Relaxed surfaces of GeW2Ti12O32 (Fmmm)

Miller indices refer to the conventional cell with roughly a = 13.0 Å, b = 13.0 Å, c = 11.8 Å. A slab's termination, or an adsorbate's site, needn't be the most stable one. Unless it was free, the lattice is the bulk crystal's, which may come from another functional.

A (110) slab (3 Ge, 96 O, 36 Ti and 6 W atoms), relaxed in r2SCAN+rVV10 with the first 50 atoms held:
141
Lattice="9.2068 0 0 0 11.7515 0 0 0 28.1721" pbc="T T F"
O 1.047 1.602 11.596
O 1.047 10.15 11.596
O 3.294 0 12.048
O 3.29 2.938 12.028
O 7.918 2.926 12.003
O 3.269 5.876 12.024
O 7.947 5.876 11.973
O 3.29 8.814 12.028
O 7.918 8.825 12.003
O 7.803 0 12.119
Ti 7.005 1.405 12.923
Ti 2.313 4.41 12.852
Ti 6.988 4.47 12.94
Ti 2.313 7.341 12.852
Ti 6.988 7.281 12.94
Ti 7.005 10.346 12.923
Ti 2.473 1.465 13.011
Ti 2.473 10.286 13.011
O 6.19 5.876 13.745
O 1.517 0 13.839
O 1.496 2.938 13.835
O 1.493 5.876 13.815
O 1.496 8.814 13.835
O 6.046 0 13.89
O 6.075 2.95 13.86
O 6.075 8.802 13.86
O 8.405 1.469 14.336
O 3.74 4.274 14.268
O 8.412 4.406 14.329
O 8.412 7.345 14.329
O 3.74 7.477 14.268
O 8.405 10.282 14.336
O 3.842 1.45 14.369
O 3.842 10.301 14.369
Ti 0.11 0 15.233
Ge 4.713 0 15.233
Ti 0.11 2.938 15.233
W 4.713 3.169 15.233
Ti 0.11 5.876 15.233
W 4.713 8.582 15.233
Ti 0.11 8.814 15.233
O 1.021 1.469 16.131
O 5.584 1.45 16.097
O 1.014 4.406 16.137
O 1.014 7.345 16.137
O 1.021 10.282 16.131
O 5.584 10.301 16.097
O 5.687 4.274 16.199
O 5.687 7.477 16.199
O 3.381 0 16.577
O 7.445 0 7.304
O 2.816 2.964 7.323
O 7.545 2.956 7.35
O 2.816 8.788 7.323
O 7.545 8.796 7.35
O 2.962 5.876 7.403
O 7.595 5.876 7.403
O 3.599 0 7.459
Ti 2.635 1.36 8.235
Ti 2.635 10.392 8.235
Ti 7.02 1.481 8.298
Ti 7.02 10.271 8.298
Ti 2.456 4.419 8.381
Ti 7.087 4.412 8.379
Ti 2.456 7.333 8.381
Ti 7.087 7.339 8.379
O 1.405 0 8.527
O 5.87 2.931 9.128
O 5.87 8.82 9.128
O 5.925 0 9.213
O 1.279 5.876 9.194
O 5.902 5.876 9.155
O 1.305 2.981 9.261
O 1.305 8.77 9.261
O 8.266 1.573 9.66
O 3.705 4.408 9.735
O 3.705 7.343 9.735
O 8.266 10.179 9.66
O 3.678 1.466 9.78
O 8.314 4.435 9.759
O 8.314 7.316 9.759
O 3.678 10.286 9.78
Ti 4.727 0 10.614
W 0.105 2.708 10.624
Ti 4.708 2.927 10.611
Ge 0.064 5.876 10.587
Ti 4.736 5.876 10.61
Ti 4.708 8.824 10.611
W 0.105 9.044 10.624
O 5.584 1.486 11.52
O 0.909 4.417 11.478
O 5.591 4.403 11.498
O 0.909 7.334 11.478
O 5.591 7.348 11.498
O 5.584 10.266 11.52
O 3.342 2.962 16.61
O 3.342 8.79 16.61
O 7.935 0 16.742
O 7.923 2.932 16.68
O 3.286 5.876 16.748
O 7.899 5.876 16.657
O 7.923 8.819 16.68
Ti 2.489 4.468 17.531
Ti 2.489 7.284 17.531
Ti 2.455 1.373 17.563
Ti 7.029 1.476 17.563
Ti 7.079 4.416 17.578
Ti 7.079 7.336 17.578
Ti 7.029 10.276 17.563
Ti 2.455 10.379 17.563
O 1.542 0 18.298
O 6.009 2.964 18.416
O 1.392 5.876 18.417
O 6.018 5.876 18.392
O 6.009 8.788 18.416
O 6.104 0 18.482
O 1.448 2.906 18.456
O 1.448 8.845 18.456
O 3.675 1.47 18.975
O 3.604 4.388 19.033
O 8.252 4.503 19.025
O 8.252 7.249 19.025
O 3.604 7.363 19.033
O 3.675 10.282 18.975
O 8.166 1.795 19.104
O 8.166 9.957 19.104
Ge 0.133 5.876 19.701
Ti 4.822 0 19.841
W 0.271 2.85 19.848
Ti 4.803 2.941 19.8
Ti 4.809 5.876 19.797
Ti 4.803 8.811 19.8
W 0.271 8.902 19.848
O 5.281 1.478 20.809
O 5.328 4.42 20.768
O 0.643 4.482 20.757
O 0.643 7.269 20.757
O 5.328 7.331 20.768
O 5.281 10.274 20.809
O 0.922 1.814 21.023
O 0.922 9.938 21.023

A (001) slab (2 Ge, 64 O, 24 Ti and 4 W atoms), relaxed in r2SCAN+rVV10:
94
Lattice="9.2068 0 0 -0.0732 9.2065 0 0 0 26.4915" pbc="T T F"
O 1.113 1.212 7.348
O 7.84 3.314 7.344
O 1.293 5.892 7.344
O 8.02 7.995 7.348
Ti -0.037 4.603 7.662
W 0 0 8.105
O 3.646 1.002 8.749
O 5.488 8.204 8.749
Ti 6.937 2.689 8.842
Ti 2.197 6.518 8.842
Ti 2.212 2.138 8.93
O 0.918 3.68 8.852
O 5.482 3.696 8.932
O 3.652 5.511 8.932
O 8.216 5.527 8.852
Ti 6.921 7.068 8.93
O 8.068 1.009 8.982
O 1.066 8.198 8.982
Ti 4.603 0 9.928
Ge 4.567 4.603 10.228
O 1.425 1.442 10.293
O 5.936 1.427 10.286
O 3.176 3.233 10.281
O 5.958 5.974 10.281
O 3.198 7.78 10.286
O 7.709 7.765 10.293
O 7.767 3.276 10.359
O 1.367 5.931 10.359
Ti -0.037 4.603 10.572
O 3.669 0.917 11.724
Ti 2.385 2.302 11.726
O 5.413 3.738 11.74
O 3.721 5.469 11.74
Ti 6.749 6.904 11.726
O 5.465 8.29 11.724
Ti 6.678 2.262 11.752
O 0.862 3.676 11.844
O 8.272 5.531 11.844
Ti 2.455 6.945 11.752
O 8.235 0.971 11.943
O 0.899 8.235 11.943
W 0 0 13.049
Ti 4.603 0 13.06
O 5.98 1.386 13.232
O 3.189 3.228 13.238
O 5.945 5.979 13.238
O 3.154 7.821 13.232
O 1.378 1.375 13.253
O 7.794 3.218 13.259
O 1.34 5.989 13.259
O 7.755 7.831 13.253
Ti -0.037 4.603 13.432
W 4.567 4.603 13.442
O 5.539 3.632 14.548
O 3.595 5.574 14.548
O 3.705 0.928 14.647
O 5.428 8.279 14.647
Ti 7.095 2.341 14.739
Ti 2.038 6.865 14.739
O 8.361 0.865 14.751
Ti 2.182 2.301 14.765
O 0.898 3.687 14.768
O 8.236 5.52 14.768
Ti 6.952 6.906 14.765
O 0.773 8.341 14.751
Ti 4.603 0 15.919
O 6.007 1.328 16.132
O 3.127 7.879 16.132
O 1.391 1.371 16.211
O 3.142 3.161 16.198
O 7.838 3.177 16.206
O 1.296 6.03 16.206
O 5.992 6.045 16.198
O 7.743 7.836 16.211
Ge 0 0 16.263
Ti -0.037 4.603 16.563
O 5.706 3.595 17.509
O 3.428 5.612 17.509
O 3.649 0.923 17.64
O 8.292 0.907 17.56
Ti 6.837 1.914 17.65
Ti 2.354 2.465 17.561
Ti 6.779 6.741 17.561
Ti 2.297 7.292 17.65
O 0.842 8.299 17.56
O 5.485 8.283 17.64
O 0.921 3.601 17.742
O 8.213 5.606 17.742
W 4.567 4.603 18.386
Ti 4.603 0 18.83
O 5.933 1.289 19.147
O 3.454 3.392 19.143
O 5.68 5.815 19.143
O 3.2 7.917 19.147

A (010) slab (2 Ge, 64 O, 24 Ti and 4 W atoms), relaxed in r2SCAN+rVV10 with the first 39 atoms held:
94
Lattice="8.7504 0 0 -0.8595 8.7081 0 0 0 27.1942" pbc="T T F"
Ge 0 0 11.917
O 3.414 0.887 11.917
Ti 5.395 1.144 11.917
O 7.348 1.271 11.917
W 2.128 2.349 11.917
O 5.499 2.946 11.917
Ti 7.283 3.227 11.917
O 0.548 3.484 11.917
O 7.343 5.224 11.917
Ti 0.608 5.482 11.917
O 2.392 5.762 11.917
W 5.763 6.36 11.917
O 0.543 7.438 11.917
Ti 2.496 7.564 11.917
O 4.477 7.821 11.917
O 0.974 1.075 13.144
O 6.917 7.633 13.144
O 2.87 3.167 13.288
O 5.021 5.541 13.288
O 5.365 1.085 13.906
O 7.338 3.263 13.906
O 0.553 5.446 13.906
O 2.526 7.623 13.906
Ti 0.984 1.086 15.072
Ti 6.907 7.622 15.072
Ti 4.375 0 15.185
O 7.816 0.847 15.168
O 2.916 1.322 15.185
Ti 6.348 2.177 15.185
O 1.029 3.032 15.185
O 4.88 3.507 15.202
Ti -0.43 4.354 15.185
O 3.011 5.201 15.202
O 6.862 5.676 15.185
Ti 1.543 6.531 15.185
O 4.975 7.386 15.185
O 0.075 7.861 15.168
Ti 2.961 3.268 15.298
Ti 4.929 5.44 15.298
O 5.368 1.091 7.463
O 7.333 3.259 7.463
O 0.558 5.449 7.463
O 2.523 7.617 7.463
Ti 4.375 0 8.545
O 7.856 0.81 8.536
O 2.86 1.356 8.474
Ti 6.348 2.177 8.539
O 1.069 2.98 8.474
O 4.842 3.542 8.463
Ti -0.43 4.354 8.545
O 3.049 5.167 8.463
O 6.822 5.728 8.474
Ti 1.542 6.532 8.539
O 5.031 7.352 8.474
O 0.035 7.898 8.536
Ti 2.956 3.262 8.713
Ti 4.935 5.446 8.713
Ti 0.982 1.084 8.828
Ti 6.909 7.624 8.828
O 5.351 1.072 10.001
O 7.35 3.278 10.001
O 0.541 5.43 10.001
O 2.54 7.636 10.001
O 2.912 3.213 10.538
O 4.979 5.495 10.538
O 0.971 1.072 10.667
O 6.92 7.636 10.667
O 5.394 1.071 16.491
O 7.355 3.235 16.491
O 0.536 5.473 16.491
O 2.497 7.637 16.491
O 1.16 1.28 17.118
O 3.01 3.322 17.123
O 4.881 5.386 17.123
O 6.731 7.428 17.118
Ti 5.398 1.119 18.332
Ti 7.308 3.227 18.332
Ti 0.583 5.481 18.332
Ti 2.493 7.59 18.332
Ge 3.945 4.354 18.44
O 5.365 3.067 18.459
O 2.526 5.641 18.459
O 3.464 0.814 18.622
O 0.47 3.528 18.622
O 7.421 5.181 18.622
O 4.427 7.894 18.622
W 1.849 2.041 18.664
W 6.042 6.667 18.664
O 7.132 1.466 18.775
O 0.759 7.242 18.775
O 2.968 3.276 19.562
O 4.923 5.433 19.562
O 1.105 1.219 19.944
O 6.786 7.489 19.944

A (100) slab (2 Ge, 64 O, 24 Ti and 4 W atoms), relaxed in r2SCAN+rVV10 with the first 39 atoms held:
94
Lattice="8.7889 0 0 -0.9324 8.7393 0 0 0 27.0896" pbc="T T F"
O 2.09 0.274 11.962
Ti 5.295 1.17 11.962
W 1.809 2.013 11.962
O 0.051 2.108 11.962
O 3.871 2.471 11.962
Ti 7.254 3.35 11.962
O 2.046 4.111 11.962
Ge 3.928 4.37 11.962
O 5.81 4.628 11.962
Ti 0.602 5.389 11.962
O 3.986 6.268 11.962
O 7.805 6.632 11.962
W 6.047 6.727 11.962
Ti 2.561 7.569 11.962
O 5.766 8.465 11.962
O 4.394 0 13.235
O 6.346 2.196 13.223
O -0.466 4.37 13.235
O 1.511 6.543 13.223
O 1.956 2.176 13.896
O 3.928 4.37 13.854
O 5.9 6.563 13.896
O 0 0 14.059
Ti 4.394 0 15.204
O 6.327 0.237 15.209
Ti 0.94 1.045 15.192
O 4.425 1.947 15.199
Ti 6.359 2.185 15.204
O 8.292 2.422 15.209
Ti 2.989 3.325 15.216
O 6.39 4.133 15.199
Ti -0.466 4.37 15.204
O 1.467 4.607 15.199
Ti 4.868 5.415 15.216
O -0.436 6.317 15.209
Ti 1.498 6.554 15.204
O 3.431 6.792 15.199
Ti 6.917 7.694 15.192
O 1.529 8.502 15.209
O 0 0 7.221
O 2.013 2.239 7.515
O 3.928 4.37 7.53
O 5.844 6.5 7.515
Ti 0.913 1.016 8.42
Ti 6.943 7.724 8.42
O 6.271 0.27 8.463
O 8.253 2.475 8.463
O -0.397 6.264 8.463
O 1.586 8.47 8.463
O 4.486 1.916 8.591
Ti 2.954 3.286 8.607
O 6.427 4.075 8.591
O 1.43 4.664 8.591
Ti 4.902 5.453 8.607
O 3.37 6.823 8.591
Ti 4.394 0 8.812
Ti 6.369 2.175 8.83
Ti -0.466 4.37 8.812
Ti 1.487 6.564 8.83
O 0 0 9.69
O 1.975 2.197 10.105
O 3.928 4.37 10.098
O 5.881 6.542 10.105
O 4.394 0 10.646
O -0.466 4.37 10.646
O 6.371 2.174 10.67
O 1.486 6.565 10.67
O 3.928 4.37 16.365
O 1.973 2.195 16.527
O 5.884 6.545 16.527
O 0 0 16.579
O 4.394 0 17.132
O 6.367 2.177 17.147
O -0.466 4.37 17.132
O 1.489 6.562 17.147
W 2.03 2.258 18.33
W 5.827 6.482 18.33
Ge 0 0 18.375
Ti 5.397 1.078 18.596
Ti 7.357 3.258 18.596
Ti 0.499 5.481 18.596
Ti 2.46 7.661 18.596
O 1.818 0.265 18.678
O 0.071 1.836 18.678
O 3.74 2.212 18.683
O 1.803 3.954 18.683
O 6.054 4.785 18.683
O 4.116 6.527 18.683
O 7.785 6.903 18.678
O 6.038 8.474 18.678
O 4.394 0 19.679
O 6.324 2.216 19.667
O -0.466 4.37 19.679
O 1.533 6.523 19.667

A (111) slab (2 Ge, 64 O, 24 Ti and 4 W atoms), relaxed in r2SCAN+rVV10 with the first 39 atoms held:
94
Lattice="8.7504 0 0 -3.9455 7.8535 0 0 0 29.2014" pbc="T T F"
O 2.554 0.12 11.926
O 4.975 4.064 11.9
Ti -1.844 3.84 12.034
Ti 0.59 7.831 12.14
O 2.543 7.761 12.245
O 0.075 3.787 12.285
O 0.114 1.037 12.762
O 2.533 5.001 12.8
Ti 3.516 3.331 13
O -1.935 5.568 13.064
W -2.677 7.163 13.143
O 4.505 1.666 13.194
O 0.694 6.832 13.64
O 6.956 2.848 13.695
Ti 0.124 2.636 13.841
Ti 2.478 6.676 13.873
O 2.057 2.599 14.1
O 4.493 6.533 14.088
O 4.498 3.791 14.617
O -1.935 7.85 14.584
Ti 5.488 2.124 14.812
O 6.479 0.458 15.006
O 0.216 4.252 15.039
O 0.17 1.65 15.523
O 2.538 5.569 15.535
Ti 4.554 5.426 15.75
Ti 2.102 1.613 15.782
O 4.021 1.401 15.928
O -2.413 5.271 15.983
O 6.471 2.583 16.43
W 0.958 4.939 16.481
Ti 7.461 0.918 16.623
O 0.216 6.534 16.559
O 4.498 7.101 16.823
O 2.112 3.212 16.861
O 2.151 0.462 17.338
O 4.488 4.342 17.378
Ti 6.441 4.271 17.483
Ti 4.07 0.409 17.59
O 0.808 0.838 7.321
O -1.411 5.693 7.581
O 5.1 1.19 7.761
Ti -2.527 7.107 7.964
O 1.241 6.174 8.103
O 7.422 2.478 8.34
Ti 0.53 2.218 8.579
O 4.709 6.215 8.573
O 2.389 2.346 8.803
Ti 2.821 6.434 8.868
W 5.818 1.962 9.099
Ti -0.309 5.717 9.054
O 4.998 3.559 9.204
O -1.349 7.452 9.287
O 0.519 4.059 9.544
O 6.873 0.2 9.679
O 0.545 1.232 10.107
O 3.003 5.213 10.149
Ti 2.649 1.385 10.269
Ti 5.027 5.142 10.348
O -1.895 5.002 10.427
O 4.521 1.172 10.469
O 0.612 6.246 10.89
O 6.967 2.25 11.028
Ge 7.884 0.621 11.24
Ti 1.428 4.581 11.206
O 2.497 2.881 11.436
O 4.912 6.837 11.379
O -0.343 4.145 17.724
O 5.976 0.218 17.77
O -0.294 1.396 18.234
O 2.109 5.289 18.236
Ti -3.297 7.69 18.346
Ge 3.092 3.669 18.381
O 3.959 2.01 18.661
O -2.356 5.843 18.672
O 6.479 3.117 19.199
O 0.126 7.088 19.24
O 1.652 3.045 19.418
O 4.036 6.906 19.44
Ti 1.985 6.879 19.468
Ti -0.376 3.158 19.603
O 1.747 0.208 19.941
O 4.104 4.113 19.94
Ti -1.441 6.2 20.19
O 5.894 0.761 20.457
W 5.163 2.387 20.543
O -0.429 4.736 20.476
Ti 1.836 1.811 20.726
Ti 4.221 5.739 20.79
O 0.075 2.129 21.065
O 2.426 6.019 21.052
O 3.521 1.978 21.439
O -2.832 6.051 21.422
O 5.923 3.145 21.865

A (111) slab (2 Ge, 64 O, 24 Ti and 4 W atoms), relaxed in r2SCAN+rVV10 with the first 36 atoms held:
94
Lattice="8.7504 0 0 -3.9455 7.8535 0 0 0 28.7374" pbc="T T F"
O -1.419 7.411 11.9
W 5.763 1.914 11.951
O 5.021 3.509 12.03
Ti -0.43 5.745 12.094
O 6.917 0.187 12.331
O 0.553 4.076 12.293
O 0.543 1.316 12.848
O 3.011 5.29 12.808
Ti 2.496 1.246 12.954
Ti 4.929 5.237 13.06
O 4.477 1.104 13.167
O -1.889 5.012 13.194
O 6.917 2.228 13.691
O 0.56 6.208 13.706
Ge 7.891 0.612 13.906
Ti 1.543 4.538 13.906
O 2.526 2.869 14.106
O 4.919 6.848 14.12
O 2.554 0.12 14.644
O 4.975 4.064 14.617
Ti -1.844 3.84 14.751
Ti 0.59 7.831 14.858
O 0.075 3.787 15.003
O 2.543 7.761 14.963
O 0.114 1.037 15.48
O 2.533 5.001 15.518
Ti 3.516 3.331 15.718
O -1.935 5.568 15.782
O 4.505 1.666 15.911
W -2.677 7.163 15.86
O 6.956 2.848 16.413
O 0.694 6.832 16.358
Ti 0.124 2.636 16.559
Ti 2.478 6.676 16.591
O 2.057 2.599 16.818
O 4.493 6.533 16.805
O 1.025 0.367 7.216
O 3.422 4.738 7.375
O 4.51 0.58 7.599
O -1.753 4.558 7.616
Ti 2.649 0.836 7.851
Ti 5.22 4.782 8.011
O 7.53 1.922 8.205
O 2.407 2.568 8.187
O 1.055 5.776 8.245
Ti 8.403 0.386 8.556
W 2.11 4.372 8.66
O 5.252 6.371 8.861
Ti -1.404 3.507 9.083
Ti 1 7.561 9.117
O 5.459 3.597 9.265
O -0.974 7.629 9.303
O 2.904 7.399 9.454
O 0.534 3.563 9.584
O 0.609 0.814 10.012
O 3.001 4.751 10.099
Ti -2.41 6.81 10.399
O 5.046 1.174 10.497
O -1.426 5.264 10.498
O 7.346 2.485 11.019
O 1.045 6.431 10.979
Ti 0.579 2.461 11.234
Ti 2.871 6.478 11.277
O 2.379 2.234 11.449
O 4.853 6.276 11.461
O 4.546 3.816 17.286
O -1.841 7.792 17.277
Ti 5.612 2.069 17.56
O 6.432 0.443 17.77
O 0.2 4.256 17.909
O 0.166 1.571 18.205
O 2.519 5.506 18.232
Ti 1.993 1.512 18.403
Ti 4.36 5.334 18.361
O 4.05 1.527 18.707
O -2.491 5.607 18.953
O 6.522 2.652 19.159
O 4.204 7.006 19.429
O 1.938 3.075 19.47
W 0.842 4.884 19.463
O 0.37 6.598 19.623
Ti 7.401 0.938 19.676
O 2.229 0.317 19.944
O 4.473 4.19 19.968
Ti 6.43 4.419 20.222
Ti 4.182 0.629 20.26
O -0.475 4.183 20.519
Ti -3.137 7.206 20.582
O 5.929 0.532 20.665
Ge 3.08 3.481 20.775
O -0.14 0.891 21.039
O 2.081 4.892 21.053
O 3.669 2.031 21.497
O -2.687 5.71 21.532

A (010) slab (3 Ge, 96 O, 36 Ti and 6 W atoms), relaxed in r2SCAN+rVV10 with the first 55 atoms held:
141
Lattice="8.7504 0 0 -0.8595 8.7081 0 0 0 33.7302" pbc="T T F"
O 0.974 1.075 13.144
O 6.917 7.633 13.144
O 2.87 3.167 13.288
O 5.021 5.541 13.288
O 5.365 1.085 13.906
O 7.338 3.263 13.906
O 0.553 5.446 13.906
O 2.526 7.623 13.906
Ti 0.984 1.086 15.072
Ti 6.907 7.622 15.072
Ti 4.375 0 15.185
O 7.816 0.847 15.168
O 2.916 1.322 15.185
Ti 6.348 2.177 15.185
O 1.029 3.032 15.185
O 4.88 3.507 15.202
Ti -0.43 4.354 15.185
O 3.011 5.201 15.202
O 6.862 5.676 15.185
Ti 1.543 6.531 15.185
O 4.975 7.386 15.185
O 0.075 7.861 15.168
Ti 2.961 3.268 15.298
Ti 4.929 5.44 15.298
O 5.358 1.092 16.464
O 7.331 3.269 16.464
O 0.56 5.439 16.464
O 2.533 7.617 16.464
O 1.075 1.187 17.082
O 6.816 7.521 17.082
O 2.972 3.279 17.226
O 4.919 5.429 17.226
O 3.398 0.87 18.453
Ti 5.413 1.127 18.453
O 7.197 1.408 18.453
W 1.817 2.006 18.453
O 5.348 3.083 18.453
Ti 7.301 3.21 18.453
O 0.532 3.467 18.453
Ge 3.945 4.354 18.453
O 7.359 5.241 18.453
Ti 0.59 5.498 18.453
O 2.543 5.625 18.453
W 6.074 6.703 18.453
O 0.694 7.3 18.453
Ti 2.478 7.581 18.453
O 4.493 7.838 18.453
O 2.972 3.279 19.68
O 4.919 5.429 19.68
O 1.075 1.187 19.824
O 6.816 7.521 19.824
O 5.358 1.092 20.442
O 7.331 3.269 20.442
O 0.56 5.439 20.442
O 2.533 7.617 20.442
O 5.363 1.096 7.394
O 7.327 3.264 7.394
O 0.564 5.444 7.394
O 2.528 7.612 7.394
Ti 4.375 0 8.469
O 7.851 0.815 8.517
O 2.863 1.352 8.468
Ti 6.344 2.18 8.464
O 1.064 2.982 8.468
O 4.846 3.538 8.489
Ti -0.43 4.354 8.469
O 3.045 5.17 8.489
O 6.827 5.726 8.468
Ti 1.547 6.528 8.464
O 5.028 7.356 8.468
O 0.04 7.893 8.517
Ti 0.981 1.082 8.836
Ti 2.952 3.258 8.763
Ti 4.939 5.45 8.763
Ti 6.91 7.626 8.836
O 5.349 1.07 9.943
O 7.351 3.28 9.943
O 0.54 5.428 9.943
O 2.542 7.638 9.943
O 2.879 3.177 10.562
O 5.012 5.531 10.562
O 0.958 1.058 10.657
O 6.933 7.651 10.657
Ti 5.402 1.147 11.81
Ti 7.28 3.22 11.81
Ti 0.611 5.489 11.81
Ti 2.489 7.561 11.81
Ge 0 0 11.931
O 3.381 0.906 11.914
O 7.368 1.253 11.899
O 5.5 2.945 11.902
O 0.57 3.454 11.914
O 7.321 5.255 11.914
O 2.391 5.763 11.902
O 0.523 7.455 11.899
O 4.51 7.802 11.914
W 2.105 2.323 11.992
W 5.786 6.385 11.992
Ti 4.375 0 21.641
Ti 6.366 2.16 21.634
Ti -0.43 4.354 21.641
Ti 1.525 6.548 21.634
O 7.788 0.872 21.702
O 2.934 1.295 21.717
O 1.001 3.047 21.717
O 6.89 5.662 21.717
O 4.957 7.413 21.717
O 0.103 7.836 21.702
Ti 2.961 3.268 21.81
O 4.891 3.497 21.766
O 3 5.211 21.766
Ti 4.93 5.44 21.81
Ti 0.99 1.093 21.864
Ti 6.9 7.615 21.864
O 5.353 1.105 22.999
O 7.317 3.272 22.999
O 0.573 5.436 22.999
O 2.538 7.604 22.999
O 0.932 1.028 23.687
O 2.784 3.073 23.695
O 5.107 5.636 23.695
O 6.959 7.68 23.687
Ti 5.389 1.127 24.814
Ti 7.299 3.234 24.814
Ti 0.592 5.474 24.814
Ti 2.502 7.581 24.814
Ge 0 0 24.99
O 7.335 1.282 25.017
O 0.556 7.426 25.017
O 3.47 0.838 25.15
O 5.555 2.896 25.227
O 0.493 3.536 25.15
O 7.398 5.173 25.15
O 2.336 5.812 25.227
O 4.421 7.87 25.15
W 2.079 2.294 25.27
W 5.812 6.414 25.27
O 0.971 1.072 26.144
O 6.92 7.636 26.144
O 2.823 3.115 26.547
O 5.068 5.593 26.547

A (100) slab (3 Ge, 96 O, 36 Ti and 6 W atoms), relaxed in r2SCAN+rVV10 with the first 55 atoms held:
141
Lattice="8.7889 0 0 -0.9324 8.7393 0 0 0 33.5738" pbc="T T F"
O 4.394 0 13.235
O 6.346 2.196 13.223
O -0.466 4.37 13.235
O 1.511 6.543 13.223
O 1.956 2.176 13.896
O 3.928 4.37 13.854
O 5.9 6.563 13.896
O 0 0 14.059
Ti 4.394 0 15.204
O 6.327 0.237 15.209
Ti 0.94 1.045 15.192
O 4.425 1.947 15.199
Ti 6.359 2.185 15.204
O 8.292 2.422 15.209
Ti 2.989 3.325 15.216
O 6.39 4.133 15.199
Ti -0.466 4.37 15.204
O 1.467 4.607 15.199
Ti 4.868 5.415 15.216
O -0.436 6.317 15.209
Ti 1.498 6.554 15.204
O 3.431 6.792 15.199
Ti 6.917 7.694 15.192
O 1.529 8.502 15.209
O 3.928 4.37 16.349
O 1.972 2.194 16.512
O 5.885 6.546 16.512
O 0 0 16.554
O 4.394 0 17.173
O 6.371 2.173 17.185
O -0.466 4.37 17.173
O 1.485 6.566 17.185
Ge 0 0 18.446
O 1.882 0.259 18.446
Ti 5.463 1.02 18.446
O 0.057 1.899 18.446
O 3.877 2.262 18.446
W 2.119 2.357 18.446
Ti 7.422 3.199 18.446
O 1.838 4.095 18.446
O 6.019 4.644 18.446
Ti 0.434 5.54 18.446
W 5.738 6.382 18.446
O 3.979 6.477 18.446
O 7.799 6.841 18.446
Ti 2.394 7.72 18.446
O 5.975 8.481 18.446
O 4.394 0 19.72
O 6.371 2.173 19.708
O -0.466 4.37 19.72
O 1.485 6.566 19.708
O 0 0 20.339
O 1.972 2.194 20.38
O 5.885 6.546 20.38
O 3.928 4.37 20.543
O 0 0 7.188
O 2.011 2.237 7.477
O 3.928 4.37 7.477
O 5.846 6.503 7.477
Ti 0.908 1.01 8.389
Ti 6.948 7.729 8.389
O 6.274 0.266 8.489
O 8.257 2.472 8.489
Ti 2.955 3.287 8.549
Ti 4.901 5.452 8.549
O -0.401 6.267 8.489
O 1.582 8.473 8.489
O 4.482 1.919 8.603
O 6.423 4.079 8.603
O 1.433 4.66 8.603
O 3.375 6.82 8.603
Ti 4.394 0 8.852
Ti 6.37 2.175 8.874
Ti -0.466 4.37 8.852
Ti 1.487 6.564 8.874
O 0 0 9.66
O 1.975 2.197 10.072
O 3.928 4.37 10.062
O 5.881 6.542 10.072
O 4.394 0 10.673
O 6.362 2.182 10.7
O -0.466 4.37 10.673
O 1.494 6.558 10.7
W 1.788 1.989 11.886
Ge 3.928 4.37 11.883
W 6.068 6.75 11.886
O 2.1 0.247 11.971
Ti 5.286 1.177 12.03
O 0.023 2.114 11.971
O 3.889 2.45 11.982
Ti 7.247 3.358 12.03
O 2.023 4.126 11.982
O 5.833 4.613 11.982
Ti 0.609 5.381 12.03
O 3.968 6.29 11.982
O 7.834 6.625 11.971
Ti 2.57 7.563 12.03
O 5.757 8.492 11.971
Ti 0.914 1.017 21.638
Ti 2.98 3.315 21.593
Ti 4.877 5.424 21.593
Ti 6.942 7.722 21.638
O 6.34 0.22 21.699
O 4.404 1.963 21.721
O 8.31 2.412 21.699
O 6.371 4.152 21.721
O 1.485 4.587 21.721
O -0.453 6.328 21.699
O 3.453 6.776 21.721
O 1.516 8.519 21.699
Ti 4.394 0 21.792
Ti 6.359 2.184 21.815
Ti -0.466 4.37 21.792
Ti 1.497 6.555 21.815
O 0 0 22.825
O 1.943 2.162 22.991
O 3.928 4.37 23.026
O 5.913 6.578 22.991
O 4.394 0 23.679
O 6.361 2.183 23.696
O -0.466 4.37 23.679
O 1.496 6.556 23.696
W 1.899 2.112 24.78
Ge 3.928 4.37 24.802
W 5.957 6.627 24.78
O 3.858 2.531 25.145
O 2.107 4.104 25.145
O 5.749 4.635 25.145
O 3.999 6.209 25.145
O 2.136 0.419 25.173
Ti 5.358 1.108 25.156
O 0.19 2.168 25.173
Ti 7.324 3.294 25.156
Ti 0.533 5.445 25.156
O 7.666 6.571 25.173
Ti 2.499 7.632 25.156
O 5.721 8.32 25.173
O 4.394 0 26.237
O 6.386 2.161 26.219
O -0.466 4.37 26.237
O 1.471 6.579 26.219
